Relaxed surfaces of Zr5TiN6 (C2/m)

Miller indices refer to the conventional cell with roughly a = 5.6 Å, b = 9.7 Å, c = 5.6 Å, beta = 109.5°. A slab's termination, or an adsorbate's site, needn't be the most stable one. Unless it was free, the lattice is the bulk crystal's, which may come from another functional.

A (101) slab (30 N, 5 Ti and 25 Zr atoms), relaxed in r2SCAN:
60
Lattice="9.0736 0 0 0 9.6252 0 0 0 21.4808" pbc="T T F"
N 2.306 0 7.638
N 6.924 0 7.645
N 2.235 3.201 7.607
Zr 9.045 3.248 7.624
Zr 4.584 3.272 7.602
N 2.235 6.425 7.607
Zr 4.584 6.353 7.602
Zr 9.045 6.377 7.624
Zr 4.506 0 7.684
N 6.788 3.266 7.669
N 6.788 6.359 7.669
Ti 8.939 0 7.858
Zr 2.245 1.6 9.013
Zr 2.262 4.813 9.031
Ti 6.793 4.813 8.988
Zr 2.245 8.025 9.013
N 4.523 1.595 9.101
Zr 6.788 1.616 9.081
N 9.054 1.615 9.068
N 4.566 4.813 9.125
N 9.009 4.813 9.109
N 4.523 8.03 9.101
Zr 6.788 8.01 9.081
N 9.054 8.01 9.068
N 2.314 0 10.727
Ti 4.521 0 10.74
Zr 9.058 0 10.74
Zr 4.521 3.211 10.74
N 6.784 3.24 10.727
Zr 9.058 3.225 10.74
Zr 4.521 6.414 10.74
N 6.784 6.385 10.727
Zr 9.058 6.401 10.74
N 6.728 0 10.754
N 2.258 3.24 10.754
N 2.258 6.385 10.754
Zr 2.254 1.616 12.4
N 4.52 1.595 12.38
N 9.062 1.615 12.413
N 0.034 4.813 12.372
N 4.476 4.813 12.356
Zr 2.254 8.01 12.4
N 4.52 8.03 12.38
N 9.062 8.01 12.413
Zr 6.797 1.6 12.468
Ti 2.25 4.813 12.492
Zr 6.781 4.813 12.45
Zr 6.797 8.025 12.468
Ti 0.104 0 13.623
N 2.119 0 13.835
Zr 4.537 0 13.796
N 6.737 0 13.843
N 2.254 3.266 13.812
N 2.254 6.359 13.812
N 6.807 3.201 13.874
Zr 9.071 3.248 13.857
Zr 4.459 3.272 13.879
Zr 4.459 6.353 13.879
N 6.807 6.425 13.874
Zr 9.071 6.377 13.857

A (101) slab with S added as an adsorbate (30 N, 1 S, 5 Ti and 25 Zr atoms), relaxed in r2SCAN with the first 36 atoms held:
61
Lattice="9.0736 0 0 0 9.6252 0 0 0 21.4808" pbc="T T F"
N 2.306 0 6.388
Zr 4.506 0 6.434
N 6.924 0 6.395
N 2.235 3.201 6.357
Zr 9.045 3.248 6.374
Zr 4.584 3.272 6.352
N 6.788 3.266 6.419
N 2.235 6.425 6.357
Zr 4.584 6.353 6.352
N 6.788 6.359 6.419
Zr 9.045 6.377 6.374
Ti 8.939 0 6.608
Ti 6.793 4.813 7.738
Zr 2.245 1.6 7.763
Zr 6.788 1.616 7.831
N 9.054 1.615 7.818
Zr 2.262 4.813 7.781
Zr 2.245 8.025 7.763
Zr 6.788 8.01 7.831
N 9.054 8.01 7.818
N 4.523 1.595 7.851
N 4.566 4.813 7.875
N 9.009 4.813 7.859
N 4.523 8.03 7.851
N 2.314 0 9.477
Ti 4.521 0 9.49
N 6.728 0 9.504
Zr 9.058 0 9.49
N 2.258 3.24 9.504
Zr 4.521 3.211 9.49
N 6.784 3.24 9.477
Zr 9.058 3.225 9.49
N 2.258 6.385 9.504
Zr 4.521 6.414 9.49
N 6.784 6.385 9.477
Zr 9.058 6.401 9.49
Zr 2.266 1.607 11.137
N 9.066 1.62 11.14
N 0.031 4.799 11.122
N 4.477 4.834 11.122
N 4.519 1.582 11.173
Zr 6.794 1.595 11.178
Zr 6.764 4.814 11.191
Zr 2.271 8.018 11.172
N 4.519 8.002 11.176
Zr 6.783 8.026 11.215
N 9.064 8.01 11.16
Ti 2.275 4.799 11.262
Ti 0.065 0.009 12.35
N 2.056 -0.001 12.546
N 2.239 3.286 12.484
N 6.785 0.005 12.562
N 6.836 3.214 12.563
Zr 9.063 3.231 12.623
Zr 4.474 6.348 12.609
N 2.26 6.357 12.562
N 6.806 6.422 12.63
Zr 9.061 6.37 12.601
Zr 4.599 0.099 12.752
Zr 4.509 3.162 12.818
S 4.443 1.606 14.707

A (101) slab with S added as an adsorbate (30 N, 1 S, 5 Ti and 25 Zr atoms), relaxed in r2SCAN with the first 36 atoms held:
61
Lattice="9.0736 0 0 0 9.6252 0 0 0 21.4808" pbc="T T F"
N 2.306 0 6.388
Zr 4.506 0 6.434
N 6.924 0 6.395
N 2.235 3.201 6.357
Zr 9.045 3.248 6.374
Zr 4.584 3.272 6.352
N 6.788 3.266 6.419
N 2.235 6.425 6.357
Zr 4.584 6.353 6.352
N 6.788 6.359 6.419
Zr 9.045 6.377 6.374
Ti 8.939 0 6.608
Ti 6.793 4.813 7.738
Zr 2.245 1.6 7.763
Zr 6.788 1.616 7.831
N 9.054 1.615 7.818
Zr 2.262 4.813 7.781
Zr 2.245 8.025 7.763
Zr 6.788 8.01 7.831
N 9.054 8.01 7.818
N 4.523 1.595 7.851
N 4.566 4.813 7.875
N 9.009 4.813 7.859
N 4.523 8.03 7.851
N 2.314 0 9.477
Ti 4.521 0 9.49
N 6.728 0 9.504
Zr 9.058 0 9.49
N 2.258 3.24 9.504
Zr 4.521 3.211 9.49
N 6.784 3.24 9.477
Zr 9.058 3.225 9.49
N 2.258 6.385 9.504
Zr 4.521 6.414 9.49
N 6.784 6.385 9.477
Zr 9.058 6.401 9.49
Zr 2.251 1.631 11.134
N 4.518 1.598 11.14
N 0.031 4.797 11.146
N 4.473 4.84 11.097
Zr 2.259 7.998 11.105
N 4.52 8.033 11.067
Zr 6.794 1.586 11.246
N 9.056 1.616 11.234
Zr 6.802 4.818 11.195
Zr 6.796 8.042 11.182
N 9.058 8.018 11.191
Ti 2.237 4.84 11.258
N 2.211 0 12.536
N 2.243 6.341 12.489
Zr 4.483 9.56 12.527
N 6.603 9.621 12.541
N 6.818 3.21 12.614
Zr 0.006 3.27 12.61
N 2.254 3.273 12.569
Zr 4.44 3.319 12.588
N 6.709 6.421 12.566
Ti 0.238 9.516 12.554
Zr 4.539 6.382 12.727
Zr 0.043 6.527 12.805
S 9.054 8.264 14.522

A (101) slab with S added as an adsorbate (30 N, 1 S, 5 Ti and 25 Zr atoms), relaxed in HSE06+D4 with the first 36 atoms held:
61
Lattice="9.0736 0 0 0 9.6252 0 0 0 21.4808" pbc="T T F"
N 2.306 0 6.388
Zr 4.506 0 6.434
N 6.924 0 6.395
N 2.235 3.201 6.357
Zr 9.045 3.248 6.374
Zr 4.584 3.272 6.352
N 6.788 3.266 6.419
N 2.235 6.425 6.357
Zr 4.584 6.353 6.352
N 6.788 6.359 6.419
Zr 9.045 6.377 6.374
Ti 8.939 0 6.608
Ti 6.793 4.813 7.738
Zr 2.245 1.6 7.763
Zr 6.788 1.616 7.831
N 9.054 1.615 7.818
Zr 2.262 4.813 7.781
Zr 2.245 8.025 7.763
Zr 6.788 8.01 7.831
N 9.054 8.01 7.818
N 4.523 1.595 7.851
N 4.566 4.813 7.875
N 9.009 4.813 7.859
N 4.523 8.03 7.851
N 2.314 0 9.477
Ti 4.521 0 9.49
N 6.728 0 9.504
Zr 9.058 0 9.49
N 2.258 3.24 9.504
Zr 4.521 3.211 9.49
N 6.784 3.24 9.477
Zr 9.058 3.225 9.49
N 2.258 6.385 9.504
Zr 4.521 6.414 9.49
N 6.784 6.385 9.477
Zr 9.058 6.401 9.49
Zr 2.259 1.614 11.094
N 4.524 1.586 11.147
N 9.071 1.608 11.111
N 0.023 4.791 11.093
N 4.482 4.833 11.083
Zr 2.255 8.013 11.127
N 4.518 7.998 11.149
N 9.065 8.024 11.139
Zr 6.802 1.588 11.167
Ti 2.262 4.803 11.219
Zr 6.779 4.82 11.173
Zr 6.799 8.029 11.212
Ti 0.133 0.018 12.319
N 2.236 3.305 12.44
N 2.098 0.001 12.502
N 6.707 0.004 12.517
N 6.84 3.219 12.516
Zr 4.456 6.35 12.547
Zr 0.023 6.385 12.533
Zr 9.067 3.202 12.562
N 2.266 6.371 12.553
N 6.783 6.419 12.59
Zr 4.557 0.102 12.678
Zr 4.485 3.172 12.734
S 4.414 1.624 14.609
